Relaxed crystal structures

Mn5Co2 (R-3m), relaxed in r2SCAN:
{"group": "R-3m", "cell": {"a": 4.172, "c": 17.743}, "sites": [["Mn", "3a", 0, 0, 0], ["Mn", "6c", 0, 0, 0.1412], ["Mn", "6c", 0, 0, 0.4236], ["Co", "6c", 0, 0, 0.2836]]}

Mn4As3 (C2/m), relaxed in r2SCAN:
{"group": "C2/m", "cell": {"a": 13.607, "b": 3.723, "c": 9.645, "beta": 101.32}, "sites": [["Mn", "2a", 0, 0, 0], ["Mn", "2c", 0, 0, 0.5], ["Mn", "4i", 0.2218, 0, 0.1562], ["Mn", "4i", 0.3418, 0, 0.5523], ["Mn", "4i", 0.436, 0, 0.2724], ["As", "4i", 0.0677, 0, 0.2762], ["As", "4i", 0.1814, 0, 0.6511], ["As", "4i", 0.3648, 0, 0.0135]]}
